Relaxed surfaces of KLi5Nb6O12 (P63/mmc)

Miller indices refer to the conventional cell with roughly a = 2.9 Å, c = 65.1 Å. A slab's termination, or an adsorbate's site, needn't be the most stable one. Unless it was free, the lattice is the bulk crystal's, which may come from another functional.

A (10-13) slab (10 K, 50 Li, 60 Nb and 120 O atoms), relaxed in r2SCAN with the first 133 atoms held:
240
Lattice="2.921 0 0 1.4605 65.5284 0 0 0 30.9704" pbc="T T F"
O 1.461 38.091 12.049
O 1.461 52.539 12.036
O 2.921 17.12 12.151
Li 2.921 4.001 12.319
O 2.921 32.82 12.284
K 2.921 47.901 12.344
Nb 2.921 61.672 12.252
Nb 1.461 11.858 12.387
Li 1.461 26.273 12.369
O 1.461 40.71 12.355
O 2.921 19.726 12.455
Nb 1.461 56.402 12.487
O 2.921 35.44 12.589
O 1.461 0.007 12.703
Nb 1.461 44.573 12.805
Li 2.921 9.174 12.922
Nb 2.921 23.589 12.905
O 1.461 60.265 12.937
O 1.461 2.627 13.008
Li 1.461 31.446 12.973
Nb 2.921 39.303 13.04
Li 2.921 53.718 13.023
Nb 1.461 18.318 13.14
O 1.461 62.885 13.242
O 2.921 27.452 13.356
Nb 1.461 6.49 13.458
O 2.921 43.166 13.49
K 2.921 14.99 13.601
O 1.461 22.182 13.59
Li 1.461 36.619 13.576
Nb 1.461 51.034 13.559
Li 2.921 58.891 13.626
Nb 2.921 1.219 13.693
O 2.921 30.072 13.661
O 2.921 45.771 13.794
O 1.461 10.353 13.909
O 1.461 24.801 13.896
O 1.461 54.897 14.009
O 2.921 5.082 14.143
Nb 2.921 33.935 14.112
O 1.461 12.958 14.213
Li 1.461 41.791 14.179
O 2.921 49.64 14.245
Li 2.921 64.064 14.229
Li 2.921 20.807 14.279
Nb 1.461 28.664 14.346
O 1.461 57.516 14.314
O 2.921 7.702 14.449
O 2.921 52.246 14.549
O 2.921 37.798 14.562
O 1.461 16.827 14.664
Li 1.461 3.708 14.832
O 1.461 32.527 14.797
Nb 1.461 61.379 14.765
Nb 2.921 11.565 14.899
Li 2.921 25.98 14.882
O 2.921 40.417 14.868
K 1.461 47.608 14.857
O 1.461 19.433 14.968
Nb 2.921 56.109 14.999
O 1.461 35.147 15.102
O 1.461 65.243 15.215
Nb 2.921 44.28 15.318
Li 1.461 8.881 15.435
Nb 1.461 23.296 15.418
O 2.921 59.972 15.45
O 2.921 2.334 15.521
Li 2.921 31.153 15.485
Li 1.461 53.425 15.535
Nb 1.461 39.01 15.552
Nb 2.921 18.025 15.652
O 2.921 62.592 15.755
O 1.461 27.159 15.868
Nb 2.921 6.197 15.971
O 1.461 42.873 16.003
K 1.461 14.698 16.113
O 2.921 21.889 16.103
Li 2.921 36.326 16.088
Nb 2.921 50.741 16.071
Li 1.461 58.598 16.138
Nb 1.461 0.926 16.206
O 1.461 29.779 16.174
O 1.461 45.478 16.307
O 2.921 10.06 16.422
O 2.921 24.508 16.408
O 2.921 54.604 16.522
Nb 1.461 33.642 16.624
O 1.461 4.789 16.656
O 2.921 12.665 16.725
Li 2.921 41.498 16.691
Li 1.461 63.771 16.742
Li 1.461 20.514 16.792
O 1.461 49.347 16.758
O 2.921 57.224 16.827
Nb 2.921 28.371 16.859
O 1.461 7.409 16.961
O 1.461 37.505 17.075
O 1.461 51.953 17.062
O 2.921 16.534 17.176
Li 2.921 3.415 17.345
O 2.921 32.234 17.309
Nb 2.921 61.086 17.278
Nb 1.461 11.272 17.412
Li 1.461 25.687 17.395
O 1.461 40.124 17.38
K 2.921 47.315 17.37
O 2.921 19.14 17.48
Nb 1.461 55.816 17.512
O 2.921 34.854 17.615
O 2.921 64.95 17.728
Nb 1.461 43.987 17.831
Li 2.921 8.588 17.948
Nb 2.921 23.003 17.931
O 1.461 2.041 18.033
Li 1.461 30.86 17.998
Li 2.921 53.132 18.048
O 1.461 59.679 17.962
Nb 2.921 38.717 18.065
Nb 1.461 17.732 18.165
O 1.461 62.299 18.268
O 2.921 26.866 18.381
Nb 1.461 5.904 18.484
O 2.921 42.58 18.515
K 2.921 14.405 18.626
O 1.461 21.596 18.616
Li 1.461 36.033 18.601
Nb 1.461 50.448 18.584
Nb 2.921 0.633 18.718
O 2.921 29.486 18.687
Li 2.921 58.305 18.651
O 2.921 45.186 18.819
O 1.461 9.767 18.934
O 1.461 24.215 18.921
Nb 1.461 44.911 7.818
O 2.921 43.595 8.523
Nb 1.461 7.087 8.563
O 2.921 46.203 8.562
Nb 1.461 51.855 8.619
O 2.921 5.691 9.141
O 2.921 50.426 9.054
Nb 2.921 34.452 9.201
K 1.461 48.27 9.186
Li 1.461 42.226 9.339
O 2.921 8.311 9.459
O 2.921 52.985 9.611
O 2.921 38.476 9.713
O 1.461 33.056 9.809
Nb 1.461 61.902 9.844
Li 1.461 4.197 9.967
O 2.921 40.997 9.96
O 1.461 35.666 10.084
Li 2.921 26.682 10.229
Nb 2.921 44.837 10.276
O 2.921 0.427 10.364
Nb 1.461 23.819 10.462
Nb 1.461 39.59 10.494
O 2.921 60.512 10.452
O 2.921 2.955 10.604
Li 1.461 9.516 10.611
Li 2.921 31.676 10.606
Li 1.461 54.095 10.708
O 2.921 63.119 10.724
K 1.461 15.339 10.789
O 1.461 27.737 10.94
Li 2.921 36.99 10.886
Nb 2.921 6.792 10.966
O 1.461 43.477 11.001
Nb 2.921 51.364 11.026
Nb 1.461 1.539 11.146
O 2.921 22.44 11.089
O 1.461 46.053 11.211
O 1.461 30.344 11.255
Li 1.461 59.092 11.274
O 2.921 25.108 11.361
O 2.921 10.626 11.511
Li 1.461 64.456 11.531
O 1.461 5.404 11.641
Nb 1.461 34.222 11.613
O 2.921 55.192 11.614
O 2.921 13.231 11.74
Li 2.921 42.01 11.68
O 1.461 49.967 11.662
Nb 2.921 28.972 11.837
Li 1.461 21.004 11.901
O 2.921 57.787 11.909
O 1.461 7.987 11.954
O 1.461 54.328 19.02
O 2.921 4.521 19.063
Nb 2.921 33.334 19.134
Li 1.461 41.301 19.07
O 2.921 49.076 19.231
Li 2.921 63.478 19.181
O 1.461 12.338 19.309
Li 2.921 20.295 19.291
O 1.461 56.927 19.322
O 2.921 7.117 19.357
Nb 1.461 28.083 19.358
O 2.921 51.682 19.46
O 2.921 37.198 19.61
Li 1.461 3.207 19.697
O 1.461 31.961 19.715
O 1.461 16.253 19.76
Nb 1.461 60.775 19.787
Nb 2.921 10.941 19.944
O 2.921 39.866 19.881
O 1.461 18.829 19.97
O 1.461 34.569 20.03
Nb 2.921 55.528 20.005
Li 2.921 25.316 20.084
K 1.461 46.963 20.182
Li 1.461 8.204 20.258
O 1.461 64.652 20.259
Li 2.921 30.63 20.364
Li 1.461 52.796 20.362
O 2.921 59.4 20.372
O 2.921 1.799 20.521
Nb 1.461 22.716 20.477
Nb 1.461 38.487 20.508
Nb 2.921 17.468 20.695
Li 2.921 35.624 20.741
O 2.921 62.012 20.675
O 1.461 26.639 20.886
O 2.921 21.308 21.011
Li 1.461 58.067 21.016
Nb 1.461 0.416 21.155
O 1.461 29.249 21.162
O 2.921 23.83 21.258
O 2.921 9.323 21.361
Li 1.461 63.075 21.363
O 2.921 54.016 21.509
Li 1.461 20.08 21.631
K 1.461 14.035 21.783
Nb 2.921 27.854 21.77
O 2.921 56.658 21.817
O 2.921 11.879 21.918
Nb 1.461 10.451 22.351
O 2.921 16.103 22.408
O 2.921 18.71 22.447
Nb 1.461 55.247 22.406
Nb 1.461 17.394 23.152

A (10-11) slab (10 K, 50 Li, 60 Nb and 120 O atoms), relaxed in r2SCAN with the first 132 atoms held:
240
Lattice="2.921 0 0 1.4605 65.1366 0 0 0 31.1144" pbc="T T F"
Li 2.921 54.434 12.094
Nb 2.921 12.748 12.162
Nb 1.461 34.892 12.178
O 1.461 38.778 12.329
Li 2.921 59.638 12.296
Nb 2.921 19.247 12.414
O 1.461 41.413 12.432
Li 2.921 64.842 12.499
O 2.921 23.134 12.565
Nb 1.461 45.3 12.583
Li 1.461 4.909 12.701
O 2.921 25.769 12.668
Nb 2.921 29.655 12.819
Nb 1.461 51.799 12.836
Li 1.461 10.113 12.903
O 2.921 33.542 12.97
O 1.461 55.686 12.987
K 1.461 15.965 13.131
O 2.921 36.177 13.072
O 1.461 58.321 13.089
Nb 2.921 40.063 13.223
Nb 1.461 62.207 13.24
O 2.921 0.957 13.391
Li 1.461 21.817 13.358
O 2.921 43.949 13.374
O 2.921 3.592 13.494
O 2.921 46.571 13.476
Nb 2.921 7.478 13.645
Li 1.461 27.021 13.56
O 2.921 50.463 13.627
O 2.921 53.084 13.729
O 2.921 11.365 13.796
Li 1.461 32.224 13.763
O 2.921 13.986 13.898
Nb 2.921 56.971 13.88
O 2.921 17.878 14.049
Li 1.461 37.428 13.965
O 2.921 60.857 14.031
O 2.921 63.492 14.134
O 2.921 20.5 14.151
Li 1.461 42.632 14.167
Nb 1.461 2.242 14.285
Nb 2.921 24.386 14.302
O 1.461 6.128 14.436
K 1.461 48.484 14.394
O 1.461 8.763 14.538
O 2.921 28.272 14.453
O 2.921 30.907 14.555
Li 1.461 54.336 14.622
Nb 1.461 12.65 14.689
Nb 2.921 34.794 14.706
Li 1.461 59.54 14.824
Nb 1.461 19.149 14.942
O 2.921 38.68 14.857
O 2.921 41.315 14.96
Li 1.461 64.744 15.026
O 1.461 23.036 15.093
Nb 2.921 45.202 15.111
Li 2.921 4.811 15.229
O 1.461 25.671 15.196
Nb 1.461 29.557 15.347
Li 2.921 10.015 15.431
Nb 2.921 51.701 15.363
O 1.461 33.443 15.498
O 2.921 55.587 15.514
O 1.461 36.078 15.6
O 2.921 58.223 15.617
K 2.921 15.867 15.658
Nb 1.461 39.965 15.751
Nb 2.921 62.109 15.768
O 1.461 0.859 15.919
Li 2.921 21.719 15.886
O 1.461 43.851 15.902
O 1.461 3.494 16.021
O 1.461 46.473 16.004
Li 2.921 26.922 16.088
Nb 1.461 7.38 16.172
O 1.461 50.365 16.155
O 1.461 11.266 16.323
Li 2.921 32.126 16.29
O 1.461 52.986 16.257
O 1.461 13.888 16.425
Nb 1.461 56.872 16.408
Li 2.921 37.33 16.493
O 1.461 17.78 16.577
O 1.461 60.759 16.559
O 1.461 20.401 16.678
Li 2.921 42.534 16.695
O 1.461 63.394 16.662
Nb 2.921 2.143 16.813
Nb 1.461 24.288 16.829
K 2.921 48.386 16.922
O 2.921 6.03 16.964
O 1.461 28.174 16.981
O 2.921 8.665 17.066
O 1.461 30.809 17.083
Li 2.921 54.238 17.15
Nb 2.921 12.552 17.217
Nb 1.461 34.695 17.234
O 1.461 38.582 17.385
Li 2.921 59.441 17.352
Nb 2.921 19.051 17.47
O 1.461 41.217 17.487
O 2.921 22.937 17.621
Nb 1.461 45.104 17.639
Li 2.921 64.645 17.554
O 2.921 25.573 17.723
Li 1.461 4.713 17.756
Nb 2.921 29.459 17.874
Nb 1.461 51.603 17.891
Li 1.461 9.916 17.959
O 2.921 33.345 18.025
O 1.461 55.489 18.042
O 2.921 35.98 18.128
O 1.461 58.124 18.145
K 1.461 15.768 18.186
Nb 2.921 39.866 18.279
Nb 1.461 62.011 18.296
O 2.921 0.76 18.447
Li 1.461 21.62 18.414
O 2.921 43.753 18.43
O 2.921 3.396 18.549
O 2.921 46.374 18.532
Li 1.461 26.824 18.616
Nb 2.921 7.282 18.7
O 2.921 50.266 18.683
Li 1.461 32.028 18.818
O 2.921 52.888 18.785
O 2.921 11.168 18.851
Nb 2.921 56.774 18.936
O 2.921 13.79 18.953
Li 1.461 37.232 19.02
Nb 1.461 52.198 7.843
K 1.461 48.693 7.871
Nb 1.461 62.404 8.32
O 2.921 50.789 8.402
Nb 2.921 7.669 8.722
O 2.921 53.416 8.733
O 2.921 61.047 9.014
O 2.921 63.703 9.119
O 1.461 6.313 9.417
Nb 2.921 24.578 9.373
O 1.461 8.966 9.52
Nb 2.921 34.966 9.766
Li 1.461 54.626 9.757
Li 1.461 59.67 9.936
O 1.461 23.224 10.065
Nb 2.921 45.337 10.096
Li 1.461 64.995 10.141
O 1.461 25.873 10.17
Li 2.921 4.937 10.34
K 2.921 16.073 10.318
Nb 2.921 51.938 10.291
O 1.461 33.617 10.469
Li 2.921 10.266 10.571
O 1.461 36.262 10.551
O 2.921 55.807 10.57
O 2.921 58.422 10.669
Nb 2.921 62.308 10.732
O 1.461 44.032 10.824
O 1.461 46.61 10.871
O 1.461 1.059 10.967
Li 2.921 21.843 11.017
O 1.461 50.631 11.037
O 1.461 3.68 11.068
Nb 1.461 7.574 11.136
Li 2.921 27.182 11.207
O 1.461 53.188 11.214
O 1.461 11.452 11.382
O 1.461 14.07 11.407
Li 2.921 32.249 11.403
Nb 1.461 57.08 11.351
K 2.921 48.602 11.524
O 1.461 60.97 11.519
O 1.461 17.987 11.56
Li 2.921 37.614 11.569
O 1.461 63.581 11.623
O 1.461 20.597 11.736
Nb 2.921 2.34 11.75
Nb 1.461 24.484 11.787
Li 2.921 42.644 11.772
O 2.921 6.235 11.924
O 2.921 8.846 12.026
O 1.461 28.373 12.032
O 1.461 30.992 12.134
O 2.921 60.674 18.98
O 2.921 63.292 19.082
O 2.921 17.709 19.184
O 2.921 20.305 19.179
Li 1.461 42.519 19.2
Nb 1.461 2.046 19.328
O 1.461 5.944 19.385
Nb 2.921 24.206 19.358
O 1.461 8.557 19.478
O 2.921 28.09 19.493
Li 1.461 54.04 19.522
O 2.921 30.701 19.593
Nb 1.461 12.444 19.745
Li 1.461 59.418 19.71
Nb 2.921 34.597 19.768
O 2.921 38.491 19.894
Li 1.461 64.486 19.911
Nb 1.461 18.998 20.018
O 1.461 22.876 20.032
O 2.921 41.092 19.999
K 1.461 48.478 20.017
Li 2.921 4.688 20.119
O 1.461 25.488 20.143
Nb 2.921 45.021 20.214
Li 2.921 9.736 20.292
Nb 1.461 29.364 20.383
O 1.461 33.257 20.45
O 1.461 35.878 20.552
O 2.921 55.41 20.57
O 2.921 58.048 20.649
Li 2.921 21.651 20.749
Nb 1.461 39.766 20.784
O 1.461 43.642 20.841
O 1.461 0.654 20.942
O 1.461 3.308 21.045
Li 2.921 26.681 20.975
O 1.461 46.167 20.963
Li 2.921 32.001 21.18
O 1.461 10.955 21.296
K 2.921 15.692 21.345
Li 2.921 37.079 21.377
Nb 1.461 56.702 21.351
O 1.461 13.554 21.624
Li 2.921 42.435 21.56
Nb 2.921 1.952 21.739
O 1.461 20.395 21.652
O 1.461 17.784 21.831
O 1.461 27.972 21.996
O 1.461 30.629 22.098
Nb 2.921 12.168 22.181
O 1.461 38.37 22.401
Nb 2.921 19.133 22.469
O 1.461 41.012 22.509
Nb 2.921 29.272 22.794
Nb 2.921 39.665 23.199

A (10-11) slab (10 K, 50 Li, 60 Nb and 120 O atoms), relaxed in r2SCAN with the first 132 atoms held:
240
Lattice="2.921 0 0 1.4605 65.1366 0 0 0 31.1144" pbc="T T F"
Li 2.921 54.434 12.094
Nb 2.921 12.748 12.162
Nb 1.461 34.892 12.178
O 1.461 38.778 12.329
Li 2.921 59.638 12.296
Nb 2.921 19.247 12.414
O 1.461 41.413 12.432
Li 2.921 64.842 12.499
O 2.921 23.134 12.565
Nb 1.461 45.3 12.583
Li 1.461 4.909 12.701
O 2.921 25.769 12.668
Nb 2.921 29.655 12.819
Nb 1.461 51.799 12.836
Li 1.461 10.113 12.903
O 2.921 33.542 12.97
O 1.461 55.686 12.987
K 1.461 15.965 13.131
O 2.921 36.177 13.072
O 1.461 58.321 13.089
Nb 2.921 40.063 13.223
Nb 1.461 62.207 13.24
O 2.921 0.957 13.391
Li 1.461 21.817 13.358
O 2.921 43.949 13.374
O 2.921 3.592 13.494
O 2.921 46.571 13.476
Nb 2.921 7.478 13.645
Li 1.461 27.021 13.56
O 2.921 50.463 13.627
O 2.921 53.084 13.729
O 2.921 11.365 13.796
Li 1.461 32.224 13.763
O 2.921 13.986 13.898
Nb 2.921 56.971 13.88
O 2.921 17.878 14.049
Li 1.461 37.428 13.965
O 2.921 60.857 14.031
O 2.921 63.492 14.134
O 2.921 20.5 14.151
Li 1.461 42.632 14.167
Nb 1.461 2.242 14.285
Nb 2.921 24.386 14.302
O 1.461 6.128 14.436
K 1.461 48.484 14.394
O 1.461 8.763 14.538
O 2.921 28.272 14.453
O 2.921 30.907 14.555
Li 1.461 54.336 14.622
Nb 1.461 12.65 14.689
Nb 2.921 34.794 14.706
Li 1.461 59.54 14.824
Nb 1.461 19.149 14.942
O 2.921 38.68 14.857
O 2.921 41.315 14.96
Li 1.461 64.744 15.026
O 1.461 23.036 15.093
Nb 2.921 45.202 15.111
Li 2.921 4.811 15.229
O 1.461 25.671 15.196
Nb 1.461 29.557 15.347
Li 2.921 10.015 15.431
Nb 2.921 51.701 15.363
O 1.461 33.443 15.498
O 2.921 55.587 15.514
O 1.461 36.078 15.6
O 2.921 58.223 15.617
K 2.921 15.867 15.658
Nb 1.461 39.965 15.751
Nb 2.921 62.109 15.768
O 1.461 0.859 15.919
Li 2.921 21.719 15.886
O 1.461 43.851 15.902
O 1.461 3.494 16.021
O 1.461 46.473 16.004
Li 2.921 26.922 16.088
Nb 1.461 7.38 16.172
O 1.461 50.365 16.155
O 1.461 11.266 16.323
Li 2.921 32.126 16.29
O 1.461 52.986 16.257
O 1.461 13.888 16.425
Nb 1.461 56.872 16.408
Li 2.921 37.33 16.493
O 1.461 17.78 16.577
O 1.461 60.759 16.559
O 1.461 20.401 16.678
Li 2.921 42.534 16.695
O 1.461 63.394 16.662
Nb 2.921 2.143 16.813
Nb 1.461 24.288 16.829
K 2.921 48.386 16.922
O 2.921 6.03 16.964
O 1.461 28.174 16.981
O 2.921 8.665 17.066
O 1.461 30.809 17.083
Li 2.921 54.238 17.15
Nb 2.921 12.552 17.217
Nb 1.461 34.695 17.234
O 1.461 38.582 17.385
Li 2.921 59.441 17.352
Nb 2.921 19.051 17.47
O 1.461 41.217 17.487
O 2.921 22.937 17.621
Nb 1.461 45.104 17.639
Li 2.921 64.645 17.554
O 2.921 25.573 17.723
Li 1.461 4.713 17.756
Nb 2.921 29.459 17.874
Nb 1.461 51.603 17.891
Li 1.461 9.916 17.959
O 2.921 33.345 18.025
O 1.461 55.489 18.042
O 2.921 35.98 18.128
O 1.461 58.124 18.145
K 1.461 15.768 18.186
Nb 2.921 39.866 18.279
Nb 1.461 62.011 18.296
O 2.921 0.76 18.447
Li 1.461 21.62 18.414
O 2.921 43.753 18.43
O 2.921 3.396 18.549
O 2.921 46.374 18.532
Li 1.461 26.824 18.616
Nb 2.921 7.282 18.7
O 2.921 50.266 18.683
Li 1.461 32.028 18.818
O 2.921 52.888 18.785
O 2.921 11.168 18.851
Nb 2.921 56.774 18.936
O 2.921 13.79 18.953
Li 1.461 37.232 19.02
Nb 1.461 52.197 7.843
K 1.461 48.69 7.992
Nb 1.461 62.404 8.318
O 2.921 50.784 8.404
Nb 2.921 7.668 8.721
O 2.921 53.417 8.733
O 2.921 61.048 9.012
O 2.921 63.702 9.118
O 1.461 6.312 9.416
Nb 2.921 24.578 9.371
O 1.461 8.965 9.519
Nb 2.921 34.966 9.764
Li 1.461 54.624 9.753
Li 1.461 59.668 9.937
O 1.461 23.224 10.064
Nb 2.921 45.323 10.098
Li 1.461 64.997 10.141
O 1.461 25.874 10.168
Li 2.921 4.939 10.338
K 2.921 16.073 10.318
Nb 2.921 51.936 10.291
O 1.461 33.618 10.467
O 1.461 36.262 10.549
Li 2.921 10.266 10.57
O 2.921 55.807 10.57
O 2.921 58.422 10.668
Nb 2.921 62.308 10.732
O 1.461 44.016 10.84
O 1.461 46.621 10.857
O 1.461 1.058 10.967
Li 2.921 21.842 11.016
O 1.461 50.623 11.036
O 1.461 3.68 11.068
Nb 1.461 7.574 11.136
Li 2.921 27.18 11.204
O 1.461 53.187 11.215
O 1.461 11.452 11.382
O 1.461 14.07 11.407
Li 2.921 32.247 11.403
Nb 1.461 57.08 11.35
O 1.461 60.969 11.519
O 1.461 17.987 11.561
Li 2.921 37.616 11.57
K 2.921 48.6 11.558
O 1.461 63.581 11.623
O 1.461 20.597 11.736
Nb 2.921 2.341 11.75
Nb 1.461 24.484 11.787
Li 2.921 42.644 11.771
O 2.921 6.234 11.925
O 2.921 8.847 12.026
O 1.461 28.374 12.032
O 1.461 30.992 12.134
O 2.921 60.674 18.981
O 2.921 63.292 19.082
O 2.921 17.709 19.183
O 2.921 20.306 19.179
Li 1.461 42.522 19.201
Nb 1.461 2.046 19.328
O 1.461 5.943 19.386
Nb 2.921 24.206 19.358
O 1.461 8.557 19.478
O 2.921 28.09 19.493
Li 1.461 54.037 19.522
O 2.921 30.702 19.593
Nb 1.461 12.444 19.745
Li 1.461 59.419 19.71
Nb 2.921 34.597 19.769
O 2.921 38.491 19.894
Li 1.461 64.485 19.911
Nb 1.461 18.998 20.018
O 1.461 22.876 20.033
O 2.921 41.091 20
K 1.461 48.476 20.02
Li 2.921 4.691 20.118
O 1.461 25.488 20.143
Nb 2.921 45.023 20.211
Li 2.921 9.736 20.293
Nb 1.461 29.364 20.383
O 1.461 33.257 20.45
O 1.461 35.878 20.552
O 2.921 55.41 20.571
O 2.921 58.049 20.649
Li 2.921 21.651 20.75
Nb 1.461 39.765 20.784
O 1.461 43.641 20.842
O 1.461 0.654 20.944
O 1.461 3.307 21.047
Li 2.921 26.678 20.975
O 1.461 46.17 20.966
Li 2.921 32.001 21.181
O 1.461 10.954 21.298
K 2.921 15.69 21.36
Li 2.921 37.078 21.377
Nb 1.461 56.703 21.352
O 1.461 13.554 21.625
Li 2.921 42.442 21.557
Nb 2.921 1.952 21.741
O 1.461 20.397 21.654
O 1.461 17.785 21.832
O 1.461 27.973 21.998
O 1.461 30.629 22.1
Nb 2.921 12.168 22.184
O 1.461 38.368 22.402
Nb 2.921 19.135 22.471
O 1.461 41.009 22.512
Nb 2.921 29.272 22.796
Nb 2.921 39.663 23.2

A (10-11) slab (10 K, 50 Li, 60 Nb and 120 O atoms), relaxed in r2SCAN with the first 131 atoms held:
240
Lattice="2.921 0 0 1.4605 65.1366 0 0 0 30.9625" pbc="T T F"
Li 2.921 10.211 12.094
O 1.461 33.64 12.161
O 2.921 55.784 12.178
K 2.921 16.063 12.322
O 1.461 36.275 12.263
O 2.921 58.419 12.28
Nb 1.461 40.161 12.414
Nb 2.921 62.305 12.431
Li 2.921 21.915 12.549
O 1.461 1.055 12.582
O 1.461 44.048 12.565
O 1.461 3.69 12.685
O 1.461 46.669 12.667
Nb 1.461 7.577 12.836
Li 2.921 27.119 12.751
O 1.461 50.561 12.818
O 1.461 53.182 12.92
O 1.461 11.463 12.987
Li 2.921 32.323 12.953
O 1.461 14.084 13.088
Nb 1.461 57.069 13.071
O 1.461 17.976 13.24
Li 2.921 37.527 13.156
O 1.461 60.955 13.222
O 1.461 20.598 13.342
O 1.461 63.59 13.325
Li 2.921 42.73 13.358
Nb 2.921 2.34 13.476
Nb 1.461 24.484 13.493
O 2.921 6.226 13.627
O 1.461 28.37 13.644
K 2.921 48.582 13.585
O 2.921 8.861 13.729
O 1.461 31.006 13.746
Li 2.921 54.434 13.813
Nb 2.921 12.748 13.88
Nb 1.461 34.892 13.897
O 1.461 38.778 14.048
Li 2.921 59.638 14.015
Nb 2.921 19.247 14.133
O 1.461 41.413 14.151
Li 2.921 64.842 14.217
O 2.921 23.134 14.284
Nb 1.461 45.3 14.302
Li 1.461 4.909 14.42
O 2.921 25.769 14.386
Nb 2.921 29.655 14.538
Li 1.461 10.113 14.622
Nb 1.461 51.799 14.554
O 2.921 33.542 14.689
O 1.461 55.686 14.705
K 1.461 15.965 14.849
O 2.921 36.177 14.791
O 1.461 58.321 14.808
Nb 2.921 40.063 14.942
Nb 1.461 62.207 14.959
O 2.921 0.957 15.11
Li 1.461 21.817 15.077
O 2.921 43.949 15.093
O 2.921 3.592 15.212
O 2.921 46.571 15.195
Li 1.461 27.021 15.279
O 2.921 50.463 15.346
Nb 2.921 7.478 15.363
O 2.921 53.084 15.448
O 2.921 11.365 15.514
Li 1.461 32.224 15.481
O 2.921 13.986 15.616
Nb 2.921 56.971 15.599
Li 1.461 37.428 15.684
O 2.921 17.878 15.768
O 2.921 60.857 15.75
O 2.921 20.5 15.869
Li 1.461 42.632 15.886
O 2.921 63.492 15.853
Nb 1.461 2.242 16.004
Nb 2.921 24.386 16.02
K 1.461 48.484 16.113
O 1.461 6.128 16.155
O 2.921 28.272 16.172
O 1.461 8.763 16.257
O 2.921 30.907 16.274
Li 1.461 54.336 16.341
Nb 1.461 12.65 16.408
Nb 2.921 34.794 16.425
Li 1.461 59.54 16.543
O 2.921 38.68 16.576
Nb 1.461 19.149 16.661
O 2.921 41.315 16.678
Li 1.461 64.744 16.745
O 1.461 23.036 16.812
Nb 2.921 45.202 16.829
Li 2.921 4.811 16.947
O 1.461 25.671 16.914
Li 2.921 10.015 17.15
Nb 1.461 29.557 17.065
Nb 2.921 51.701 17.082
O 1.461 33.443 17.216
O 2.921 55.587 17.233
O 1.461 36.078 17.319
O 2.921 58.223 17.336
K 2.921 15.867 17.377
Nb 1.461 39.965 17.47
Nb 2.921 62.109 17.487
O 1.461 0.859 17.638
Li 2.921 21.719 17.605
O 1.461 43.851 17.621
O 1.461 3.494 17.74
O 1.461 46.473 17.723
Li 2.921 26.922 17.807
Nb 1.461 7.38 17.891
O 1.461 50.365 17.874
O 1.461 11.266 18.042
Li 2.921 32.126 18.009
O 1.461 52.986 17.976
O 1.461 13.888 18.144
Nb 1.461 56.872 18.127
Li 2.921 37.33 18.211
O 1.461 17.78 18.295
O 1.461 60.759 18.278
O 1.461 20.401 18.397
Li 2.921 42.534 18.414
O 1.461 63.394 18.38
Nb 2.921 2.143 18.531
Nb 1.461 24.288 18.548
K 2.921 48.386 18.641
O 2.921 6.03 18.682
O 1.461 28.174 18.699
O 2.921 8.665 18.785
O 1.461 30.809 18.802
Li 2.921 54.238 18.868
Nb 1.461 7.797 7.912
O 2.921 6.449 8.596
Nb 1.461 24.669 8.569
O 2.921 9.087 8.713
Nb 1.461 35.083 8.969
O 2.921 23.314 9.264
Nb 1.461 45.276 9.317
O 2.921 25.969 9.366
Li 1.461 5.021 9.539
K 1.461 16.174 9.469
Nb 1.461 52.178 9.581
O 2.921 33.727 9.663
Li 1.461 10.386 9.76
O 2.921 36.381 9.766
O 2.921 46.616 9.973
Nb 1.461 62.368 10.01
O 2.921 44.005 10.114
O 2.921 50.799 10.144
O 2.921 1.281 10.217
Li 1.461 21.928 10.206
O 2.921 3.823 10.261
Nb 2.921 7.686 10.33
Li 1.461 27.269 10.393
O 2.921 11.588 10.549
K 1.461 48.691 10.456
O 2.921 53.386 10.459
O 2.921 14.208 10.571
Li 1.461 32.35 10.588
O 2.921 18.051 10.72
O 2.921 61.03 10.711
Li 1.461 37.688 10.799
O 2.921 63.64 10.803
Nb 1.461 2.451 10.91
O 2.921 20.666 10.902
Nb 2.921 24.578 10.984
Li 1.461 42.726 11.019
O 1.461 6.356 11.111
O 1.461 8.956 11.222
O 2.921 28.469 11.219
Nb 1.461 12.889 11.318
O 2.921 31.089 11.319
Nb 2.921 34.99 11.382
Li 1.461 54.635 11.433
Li 1.461 65.022 11.506
Nb 1.461 19.307 11.567
O 2.921 38.88 11.627
Li 1.461 59.643 11.609
O 2.921 41.493 11.738
O 1.461 23.24 11.773
Nb 2.921 45.382 11.772
Li 2.921 4.94 11.906
O 1.461 25.855 11.872
Nb 1.461 29.752 12.002
Nb 2.921 51.91 12.026
Nb 2.921 12.539 18.936
Nb 1.461 34.697 18.961
O 1.461 38.594 19.09
Li 2.921 59.459 19.061
Nb 2.921 19.066 19.19
O 2.921 22.956 19.224
O 1.461 41.209 19.19
Li 2.921 64.641 19.201
O 2.921 25.569 19.336
Li 1.461 4.8 19.352
Nb 1.461 45.142 19.396
Li 1.461 9.805 19.526
Nb 2.921 29.459 19.581
O 2.921 33.359 19.644
Nb 1.461 51.562 19.645
O 2.921 35.98 19.743
O 1.461 55.499 19.741
O 1.461 58.116 19.843
Li 1.461 21.723 19.943
Nb 2.921 39.871 19.979
Nb 1.461 61.992 20.013
O 2.921 43.784 20.061
O 2.921 0.748 20.178
Li 1.461 26.76 20.163
O 2.921 46.399 20.243
O 2.921 3.426 20.253
Li 1.461 32.099 20.375
O 2.921 50.244 20.392
O 2.921 52.865 20.413
O 2.921 11.064 20.504
K 1.461 15.757 20.505
Li 1.461 37.18 20.569
Nb 2.921 56.773 20.634
O 2.921 60.665 20.7
O 2.921 13.649 20.82
O 2.921 20.443 20.849
Li 1.461 42.521 20.756
O 2.921 63.292 20.804
Nb 1.461 2.098 20.98
O 2.921 17.832 20.989
O 2.921 28.068 21.197
Li 1.461 54.069 21.207
O 2.921 30.722 21.3
Nb 1.461 12.27 21.381
Li 1.461 59.382 21.444
Li 1.461 64.405 21.41
K 1.461 48.274 21.494
Nb 1.461 19.172 21.646
O 2.921 38.48 21.597
O 2.921 41.135 21.698
Nb 1.461 29.365 21.994
O 2.921 55.378 22.245
Nb 1.461 39.78 22.394
O 2.921 58.04 22.35
Nb 1.461 56.677 23.047
